Relaxed structures from a DFT study of N on O's site in amorphous In-Ga-Zn oxide (In:Ga:Zn = 2:1:1)

They can include metastable forms and reference structures, such as a clean host or a free molecule. Learned potentials proposed many of the starting structures, and made any amorphous part.

A periodic cell (Ga18In36NO98Zn18, net moment 1 μB), relaxed in HSE06:
171
Lattice="12.996 0 0 0 12.996 0 0 0 12.996" pbc="T T T"
O 10.429 2.543 0.106
O 3.429 2.573 0.345
Zn 4.442 11.487 0.321
In 10.294 6.359 0.397
O 10.81 12.548 0.365
O 6.794 2.82 0.532
In 4.564 6.583 0.608
In 7.385 8.648 0.636
O 8.23 12.671 0.711
O 5.413 0.123 0.792
O 4.151 8.475 0.921
Ga 2.451 9.242 0.908
O 0.916 10.645 0.977
Zn 8.634 3.562 1.232
In 11.999 3.586 1.176
O 9.013 7.664 1.389
In 12.54 9.112 1.38
O 6.396 10.307 1.43
Zn 2.589 4.259 1.535
O 0.612 4.97 1.635
O 1.318 7.876 1.567
Ga 9.689 0.271 1.659
O 1.777 0.623 1.776
O 3.452 10.635 1.783
Zn 5.842 4.02 1.878
O 10.312 4.71 1.853
Zn 6.753 12.128 1.934
In 4.012 1.24 2.038
O 11.632 7.191 1.982
O 6.358 7.452 2.13
O 4.303 5.204 2.207
O 10.91 9.983 2.215
O 9.027 1.9 2.433
O 7.487 4.553 2.735
In 5.02 9.391 2.676
In 2.008 11.773 2.775
O 12.053 2.31 2.873
O 2.702 2.897 2.984
In 10.093 8.196 3.049
O 5.434 2.473 3.059
In 0.22 6.412 3.232
Ga 7.243 6.295 3.261
O 10.418 12.915 3.285
O 3.809 12.767 3.539
In 0.986 1.914 3.556
Ga 10.076 4.948 3.648
O 7.047 12.938 3.636
In 7.338 2.019 3.704
Ga 10.548 1.758 3.841
Zn 10.84 11.088 3.786
Zn 3.933 6.158 3.885
O 9.008 6.475 4.018
O 4.009 8.148 3.983
O 1.984 6.165 4.322
O 1.635 10.429 4.285
Zn 4.072 3.069 4.356
O 9.559 3.382 4.443
O 11.713 5.384 4.373
O 0.009 8.142 4.449
O 6.019 10.112 4.495
O 1.384 0.221 4.743
O 10.092 9.229 4.767
O 6.295 6.423 4.904
Ga 6.873 11.72 5.014
In 2.024 8.447 5.061
Ga 3.274 0.146 5.256
O 0.779 3.115 5.278
O 4.136 4.729 5.326
O 11.76 11.277 5.486
In 5.491 8.361 5.589
O 8.588 11.507 5.604
O 10.734 1.394 5.677
O 3.974 1.751 5.747
O 7.089 2.687 5.71
In 1.984 4.717 5.883
In 11.862 9.029 5.935
In 0.789 11.528 5.932
Zn 8.794 6.74 6.02
In 6.115 4.728 6.201
Ga 11.803 5.546 6.214
Zn 10.234 12.531 6.194
Zn 8.988 9.809 6.328
O 5.782 12.513 6.314
Zn 12.432 2.333 6.38
In 9.22 3.114 6.483
O 3.481 7.831 6.459
O 7.727 8.293 6.547
O 10.69 6.963 6.59
O 2.912 11.851 6.569
O 0.471 6.06 6.738
O 0.852 9.465 6.846
O 8.165 5.033 6.946
In 5.671 1.583 6.979
O 11.191 3.972 6.967
O 5.439 9.319 7.492
In 4.649 11.223 7.497
O 10.646 9.559 7.609
O 5.396 3.76 7.91
O 2.093 4.22 7.898
O 9.765 12.304 8.046
O 12.995 11.889 8.085
Ga 3.93 7.887 8.216
O 12.612 1.879 8.255
Ga 7.019 8.217 8.268
O 9.582 2.444 8.397
O 5.62 6.945 8.366
Zn 10.47 7.779 8.352
O 4.145 1.225 8.493
O 7.051 1.322 8.62
In 0.972 5.878 8.723
In 1.323 10.202 8.73
Ga 11.292 3.158 8.8
In 3.319 3.013 8.91
Zn 8.532 5.361 8.867
In 11.129 11.124 9.034
O 8.699 7.287 9.054
Zn 5.4 5.255 9.228
O 2.84 6.671 9.159
In 0.726 0.505 9.349
O 3.27 9.343 9.265
In 8.986 0.639 9.393
O 12.405 4.63 9.413
N 5.247 11.776 9.436
O 12.028 7.302 9.556
O 7.502 9.352 9.599
Zn 5.537 0.663 9.703
Zn 7.156 2.877 9.828
O 2.018 11.848 9.803
O 9.931 4.666 10.03
O 7.083 4.795 10.161
O 1.83 2.171 10.343
O 12.887 10.09 10.302
O 4.065 4.375 10.466
Ga 11.273 5.847 10.539
O 10.277 9.73 10.562
Zn 3.714 12.008 10.606
O 10.543 12.641 10.608
O 11.422 2.587 10.662
In 6.678 10.788 10.717
Ga 8.741 8.406 10.767
O 1.239 5.582 10.941
Ga 3.087 5.94 10.947
Ga 11.778 8.639 10.92
In 0.38 3.599 10.992
O 7.747 12.534 11.007
O 5.757 1.923 11.083
O 8.544 2.113 11.052
Ga 3.739 8.98 11.079
O 4.309 7.283 11.369
O 0.318 0.097 11.505
Ga 9.797 3.407 11.496
O 10.221 7.271 11.453
O 4.829 10.418 11.621
Ga 7.372 5.598 11.837
O 7.457 7.414 11.862
In 1.099 11.16 11.853
In 11.512 0.984 12.033
O 2.242 9.392 12.031
O 8.172 9.909 12.118
In 9.445 11.544 12.07
In 4.924 3.4 12.201
O 11.882 5.259 12.29
O 2.924 12.429 12.311
In 7.117 1.045 12.508
O 12.593 8.165 12.482
O 8.873 4.795 12.567
In 1.877 1.216 12.669
O 0.294 2.586 12.82
O 5.844 5.178 12.791
O 2.797 5.611 12.917
In 0.758 6.404 12.975

A periodic cell (Ga18In36NO98Zn18, charge -1), relaxed in r2SCAN:
171
Lattice="12.996 0 0 0 12.996 0 0 0 12.996" pbc="T T T"
O 10.418 2.562 0.085
O 3.444 2.554 0.335
Zn 4.467 11.454 0.279
In 10.276 6.359 0.387
O 10.834 12.531 0.361
O 6.84 2.772 0.526
In 4.582 6.567 0.629
In 7.324 8.65 0.616
O 8.236 12.626 0.704
O 5.428 0.093 0.77
Ga 2.423 9.247 0.95
O 0.9 10.647 1.002
O 4.064 8.411 1.074
Zn 8.67 3.504 1.18
In 11.996 3.587 1.181
O 8.952 7.625 1.381
In 12.496 9.129 1.398
Zn 2.592 4.249 1.519
O 0.599 4.971 1.638
O 1.267 7.875 1.601
O 6.473 10.287 1.573
Ga 9.691 0.212 1.661
O 1.796 0.623 1.761
Zn 5.849 4.003 1.823
O 10.291 4.696 1.849
O 3.45 10.666 1.773
Zn 6.762 12.139 1.95
In 4.026 1.211 2.027
O 11.588 7.193 1.978
O 6.321 7.379 2.09
O 4.309 5.173 2.227
O 10.834 9.995 2.2
O 9.073 1.876 2.406
In 4.985 9.436 2.722
O 7.484 4.489 2.753
In 2.002 11.78 2.798
O 12.05 2.29 2.865
O 5.427 2.476 3.031
O 2.695 2.913 2.964
In 10.028 8.194 3.04
Ga 7.225 6.256 3.239
In 0.211 6.428 3.217
O 10.421 12.878 3.296
In 0.996 1.907 3.546
O 3.849 12.74 3.546
Ga 10.063 4.932 3.646
O 7.063 12.995 3.631
In 7.367 2.106 3.671
Ga 10.546 1.731 3.827
Zn 10.788 11.052 3.813
Zn 3.941 6.176 3.867
O 8.989 6.456 4.018
O 4.014 8.15 4.03
Zn 4.077 3.099 4.317
O 1.986 6.189 4.317
O 1.65 10.401 4.296
O 9.536 3.36 4.435
O 11.704 5.375 4.362
O 12.972 8.155 4.431
O 5.996 10.148 4.537
O 1.409 0.192 4.708
O 10.048 9.24 4.769
O 6.3 6.437 4.892
Ga 6.849 11.769 5.005
In 2.012 8.419 5.094
Ga 3.332 0.123 5.272
O 0.768 3.128 5.26
O 4.129 4.748 5.311
O 11.754 11.262 5.489
In 5.488 8.38 5.625
O 8.569 11.532 5.601
O 10.752 1.383 5.667
O 3.931 1.791 5.716
O 7.072 2.739 5.696
In 1.993 4.723 5.878
In 11.839 9.016 5.941
In 0.8 11.522 5.938
Zn 8.783 6.753 6.013
In 6.106 4.763 6.204
Ga 11.807 5.554 6.203
Zn 10.239 12.531 6.179
Zn 8.96 9.841 6.346
O 5.714 12.565 6.263
Zn 12.431 2.33 6.352
In 9.2 3.111 6.491
O 3.475 7.803 6.504
O 7.722 8.306 6.544
O 10.685 6.974 6.577
O 2.917 11.843 6.591
O 0.473 6.103 6.717
O 11.198 3.977 6.946
O 8.173 5.051 6.949
O 0.848 9.43 6.854
In 5.642 1.636 6.952
O 5.436 9.33 7.536
O 10.615 9.557 7.614
In 4.681 11.29 7.597
O 5.367 3.794 7.907
O 2.048 4.221 7.899
O 9.761 12.295 8.019
O 0.004 11.883 8.058
O 12.636 1.888 8.226
Ga 3.958 7.909 8.254
Ga 7.031 8.241 8.284
O 9.629 2.436 8.388
O 5.648 6.946 8.375
Zn 10.451 7.775 8.351
O 4.128 1.247 8.462
O 7.1 1.406 8.539
In 0.982 5.922 8.716
In 1.359 10.191 8.729
Ga 11.322 3.167 8.779
In 3.307 3.022 8.902
Zn 8.511 5.364 8.864
In 11.146 11.134 9.023
O 8.697 7.284 9.055
Zn 5.371 5.27 9.237
O 2.898 6.628 9.163
In 0.725 0.508 9.341
O 3.271 9.312 9.344
In 8.987 0.637 9.377
O 12.41 4.652 9.396
O 12.032 7.32 9.538
N 5.226 11.771 9.525
Zn 5.606 0.613 9.598
O 7.557 9.396 9.581
Zn 7.145 2.888 9.8
O 1.995 11.857 9.81
O 9.924 4.678 10.008
O 7.066 4.795 10.157
O 12.898 10.084 10.293
O 1.829 2.179 10.368
O 4.062 4.366 10.478
Ga 11.268 5.861 10.518
O 11.44 2.599 10.645
O 10.288 9.765 10.578
Zn 3.717 12.091 10.566
O 10.587 12.659 10.581
In 6.613 10.781 10.72
Ga 8.729 8.429 10.78
O 1.234 5.624 10.941
Ga 11.778 8.652 10.917
O 5.778 1.894 11.026
O 8.55 2.119 11.023
In 0.379 3.628 11.006
Ga 3.092 5.931 10.97
O 7.806 12.504 10.986
Ga 3.8 8.983 11.16
O 4.319 7.248 11.429
O 10.217 7.286 11.438
O 0.329 0.093 11.517
Ga 9.801 3.412 11.462
Ga 7.363 5.591 11.833
O 7.428 7.404 11.835
O 5.027 10.14 11.918
In 1.113 11.143 11.851
In 11.52 0.992 12.036
In 9.477 11.508 12.038
O 2.252 9.365 12.066
O 8.187 9.878 12.126
In 4.948 3.353 12.172
O 11.88 5.26 12.271
O 2.942 12.392 12.293
In 7.13 0.998 12.462
O 12.581 8.183 12.487
In 1.892 1.21 12.641
O 8.874 4.794 12.55
O 0.292 2.583 12.83
O 5.86 5.132 12.82
O 2.786 5.58 12.941
In 0.756 6.422 12.98

A periodic cell (Ga18In36NO98Zn18, charge -1), relaxed in HSE06:
171
Lattice="12.996 0 0 0 12.996 0 0 0 12.996" pbc="T T T"
O 10.433 2.554 0.091
O 3.444 2.54 0.325
Zn 4.432 11.457 0.272
O 10.792 12.541 0.348
In 10.279 6.358 0.394
O 6.816 2.779 0.516
In 4.568 6.558 0.612
In 7.355 8.645 0.619
O 8.217 12.658 0.705
O 5.407 0.087 0.773
Ga 2.427 9.238 0.946
O 0.903 10.64 0.994
O 4.061 8.392 1.077
Zn 8.647 3.531 1.208
In 12 3.584 1.181
O 8.986 7.648 1.383
In 12.508 9.118 1.368
Zn 2.585 4.247 1.519
O 0.592 4.978 1.642
O 1.265 7.872 1.588
O 6.483 10.258 1.572
Ga 9.673 0.24 1.656
O 1.792 0.604 1.768
Zn 5.846 4.006 1.836
O 10.306 4.701 1.85
O 3.456 10.643 1.78
Zn 6.745 12.119 1.931
In 4.018 1.211 2.021
O 11.601 7.198 1.986
O 6.342 7.385 2.088
O 4.301 5.178 2.214
O 10.881 9.987 2.206
O 9.045 1.889 2.428
O 7.481 4.514 2.741
In 5.003 9.401 2.709
In 2.021 11.767 2.797
O 12.061 2.297 2.868
O 5.426 2.464 3.024
O 2.69 2.89 2.955
In 10.055 8.203 3.038
Ga 7.234 6.269 3.246
In 0.219 6.439 3.222
O 10.42 12.901 3.277
O 3.83 12.754 3.54
In 0.996 1.898 3.554
Ga 10.083 4.948 3.644
O 7.054 12.958 3.625
In 7.336 2.044 3.678
Ga 10.55 1.748 3.828
Zn 10.832 11.078 3.79
Zn 3.93 6.171 3.866
O 8.999 6.465 4.011
O 4.022 8.149 4.034
Zn 4.069 3.085 4.313
O 1.981 6.182 4.322
O 1.658 10.413 4.304
O 9.574 3.381 4.442
O 11.717 5.396 4.366
O 0.008 8.147 4.468
O 6.002 10.131 4.529
O 1.406 0.201 4.727
O 10.079 9.234 4.761
O 6.309 6.436 4.902
Ga 6.859 11.746 5.01
In 2.025 8.436 5.099
Ga 3.317 0.13 5.267
O 0.788 3.115 5.265
O 4.13 4.736 5.299
O 11.777 11.271 5.478
In 5.484 8.385 5.627
O 8.579 11.521 5.597
O 10.751 1.386 5.66
O 3.968 1.772 5.707
O 7.086 2.726 5.677
In 1.99 4.72 5.874
In 11.855 9.041 5.935
In 0.815 11.524 5.945
Zn 8.783 6.748 6.015
In 6.117 4.744 6.175
Ga 11.807 5.562 6.207
Zn 10.239 12.532 6.183
Zn 8.972 9.822 6.323
O 5.76 12.561 6.282
Zn 12.432 2.337 6.359
In 9.219 3.126 6.484
O 3.476 7.826 6.504
O 10.684 6.97 6.584
O 7.72 8.303 6.555
O 2.936 11.852 6.587
O 0.476 6.073 6.736
O 8.176 5.04 6.946
O 0.855 9.46 6.864
In 5.659 1.635 6.954
O 11.208 3.981 6.95
O 5.436 9.346 7.519
O 10.635 9.564 7.601
In 4.699 11.302 7.587
O 5.386 3.81 7.878
O 2.076 4.219 7.888
O 9.765 12.305 8.03
O 12.981 11.883 8.076
O 12.635 1.886 8.236
Ga 3.934 7.908 8.259
Ga 7.014 8.254 8.285
O 9.633 2.438 8.376
O 5.625 6.978 8.41
Zn 10.456 7.787 8.35
O 4.154 1.277 8.458
O 7.111 1.417 8.541
In 0.982 5.881 8.72
In 1.338 10.194 8.746
Ga 11.321 3.161 8.785
In 3.301 3.018 8.91
Zn 8.52 5.377 8.869
In 11.129 11.128 9.024
O 8.697 7.297 9.058
Zn 5.383 5.265 9.219
O 2.866 6.633 9.166
O 3.249 9.307 9.344
In 0.701 0.503 9.354
In 8.986 0.646 9.371
O 12.408 4.638 9.41
O 12.021 7.308 9.55
N 5.216 11.781 9.514
Zn 5.622 0.619 9.591
O 7.532 9.387 9.599
Zn 7.152 2.886 9.821
O 1.967 11.86 9.812
O 9.927 4.676 10.026
O 7.072 4.801 10.157
O 1.815 2.171 10.349
O 12.898 10.081 10.31
O 4.06 4.362 10.468
Ga 11.267 5.857 10.534
Zn 3.694 12.084 10.545
O 10.288 9.746 10.555
O 10.56 12.649 10.585
O 11.437 2.59 10.654
In 6.595 10.788 10.705
Ga 8.729 8.428 10.78
O 1.231 5.591 10.944
Ga 11.776 8.644 10.915
O 5.776 1.899 11.033
O 8.558 2.113 11.029
In 0.377 3.607 11.003
Ga 3.083 5.924 10.962
O 7.778 12.51 10.99
Ga 3.788 8.985 11.155
O 4.29 7.252 11.429
O 0.312 0.097 11.53
Ga 9.801 3.41 11.478
O 10.215 7.282 11.453
Ga 7.36 5.589 11.836
O 7.441 7.401 11.853
O 5.003 10.165 11.89
In 1.11 11.149 11.856
In 11.498 0.981 12.027
In 9.439 11.529 12.036
O 2.256 9.386 12.071
O 8.192 9.885 12.123
In 4.938 3.353 12.169
O 11.874 5.264 12.284
O 2.922 12.403 12.282
In 7.111 1.008 12.466
O 12.586 8.163 12.479
O 8.868 4.791 12.56
In 1.875 1.203 12.662
O 0.31 2.6 12.833
O 5.842 5.134 12.798
O 2.776 5.581 12.934
In 0.75 6.404 12.981

A periodic cell (Ga18In36O99Zn18), relaxed in r2SCAN:
171
Lattice="12.996 0 0 0 12.996 0 0 0 12.996" pbc="T T T"
O 10.4 2.555 0.084
O 3.419 2.585 0.345
In 10.274 6.356 0.394
Zn 4.441 11.489 0.354
O 10.831 12.533 0.36
O 6.805 2.805 0.521
In 4.566 6.592 0.638
In 7.348 8.647 0.656
O 8.23 12.638 0.691
O 5.416 0.125 0.797
O 4.133 8.492 0.935
Ga 2.428 9.248 0.935
O 0.895 10.654 0.999
Zn 8.651 3.523 1.189
In 11.982 3.588 1.168
O 8.959 7.616 1.41
In 12.505 9.128 1.418
Zn 2.583 4.262 1.526
O 6.39 10.33 1.466
Ga 9.69 0.237 1.65
O 0.602 4.965 1.634
O 1.297 7.879 1.598
O 1.77 0.641 1.763
Zn 5.832 4.024 1.841
O 3.425 10.653 1.802
O 10.285 4.699 1.853
In 4.002 1.243 2.042
O 11.606 7.185 1.977
Zn 6.76 12.154 1.956
O 6.315 7.429 2.134
O 4.293 5.199 2.229
O 10.834 9.984 2.217
O 9.046 1.886 2.397
O 7.473 4.515 2.749
In 4.99 9.43 2.705
In 1.967 11.791 2.789
O 12.026 2.303 2.862
O 5.42 2.494 3.049
O 2.692 2.923 2.983
In 10.058 8.174 3.063
In 0.208 6.408 3.228
Ga 7.223 6.273 3.258
O 10.401 12.886 3.291
In 0.972 1.929 3.536
O 7.045 0.002 3.64
Ga 10.052 4.926 3.65
O 3.804 12.765 3.552
In 7.359 2.112 3.683
Ga 10.532 1.732 3.831
Zn 10.751 11.057 3.824
Zn 3.933 6.174 3.888
O 8.985 6.454 4.035
O 3.997 8.155 3.999
Zn 4.072 3.107 4.34
O 1.98 6.191 4.33
O 1.627 10.425 4.301
O 9.51 3.354 4.434
O 11.69 5.373 4.37
O 12.961 8.156 4.42
O 5.997 10.151 4.521
O 1.358 0.221 4.729
O 10.044 9.223 4.786
O 6.281 6.438 4.903
Ga 6.87 11.763 5.007
In 2 8.434 5.072
Ga 3.25 0.169 5.259
O 0.758 3.135 5.264
O 4.122 4.753 5.336
O 11.728 11.261 5.498
In 5.487 8.381 5.61
O 8.595 11.519 5.572
O 10.743 1.387 5.671
O 3.927 1.792 5.739
O 7.061 2.736 5.711
In 1.98 4.721 5.892
In 11.832 9.008 5.949
In 0.763 11.528 5.939
Zn 8.779 6.756 6.023
In 6.095 4.761 6.226
Ga 11.796 5.548 6.212
Zn 10.236 12.538 6.187
O 5.786 12.543 6.323
Zn 12.428 2.322 6.354
Zn 8.964 9.839 6.357
In 9.193 3.116 6.493
O 3.482 7.847 6.483
O 7.709 8.31 6.548
O 10.679 6.969 6.594
O 2.894 11.878 6.588
O 0.463 6.095 6.726
O 0.836 9.435 6.85
In 5.644 1.619 6.955
O 11.186 3.969 6.95
O 8.156 5.056 6.962
O 5.437 9.353 7.537
In 4.646 11.259 7.5
O 10.608 9.557 7.63
O 5.36 3.768 7.934
O 2.064 4.226 7.915
O 9.741 12.293 8.024
O -0.001 11.886 8.073
O 12.636 1.883 8.23
Ga 3.938 7.912 8.241
Ga 7.022 8.231 8.283
O 9.605 2.441 8.394
O 5.626 6.947 8.352
Zn 10.448 7.774 8.364
O 4.112 1.191 8.472
O 7.069 1.382 8.568
In 0.964 5.916 8.724
In 1.328 10.19 8.73
Ga 11.311 3.155 8.777
In 3.318 3.005 8.904
Zn 8.503 5.367 8.875
In 11.126 11.139 9.035
O 8.677 7.298 9.065
Zn 5.365 5.279 9.242
O 2.858 6.676 9.171
In 0.761 0.507 9.329
O 3.284 9.357 9.307
In 8.968 0.645 9.374
O 12.391 4.647 9.398
O 5.254 11.77 9.435
Zn 5.567 0.643 9.623
O 12.021 7.322 9.555
O 7.503 9.392 9.597
Zn 7.118 2.891 9.809
O 2.05 11.845 9.781
O 9.905 4.683 10.022
O 7.051 4.801 10.168
O 12.871 10.099 10.299
O 1.837 2.178 10.367
O 4.055 4.377 10.476
Ga 11.257 5.856 10.527
O 11.416 2.594 10.641
O 10.257 9.763 10.596
Zn 3.736 11.917 10.617
O 10.528 12.66 10.595
Ga 8.719 8.42 10.784
In 6.624 10.764 10.764
O 1.227 5.61 10.941
Ga 11.759 8.655 10.933
O 8.516 2.116 11.03
In 0.368 3.618 10.995
Ga 3.082 5.939 10.967
O 7.704 12.514 10.968
O 5.729 1.882 11.053
Ga 3.737 8.962 11.131
O 4.33 7.265 11.388
O 10.205 7.285 11.448
O 0.32 0.088 11.481
Ga 9.779 3.407 11.465
O 4.82 10.385 11.703
Ga 7.352 5.601 11.845
O 7.422 7.419 11.857
In 1.091 11.154 11.861
In 11.517 0.992 12.03
O 2.208 9.357 12.049
O 8.15 9.894 12.14
In 9.451 11.523 12.054
In 4.93 3.38 12.187
O 11.873 5.258 12.279
O 2.932 12.408 12.311
In 7.104 1.021 12.486
O 12.569 8.187 12.5
In 1.889 1.221 12.631
O 8.86 4.797 12.557
O 0.268 2.566 12.815
O 5.843 5.164 12.826
O 2.787 5.617 12.933
In 0.744 6.425 12.98
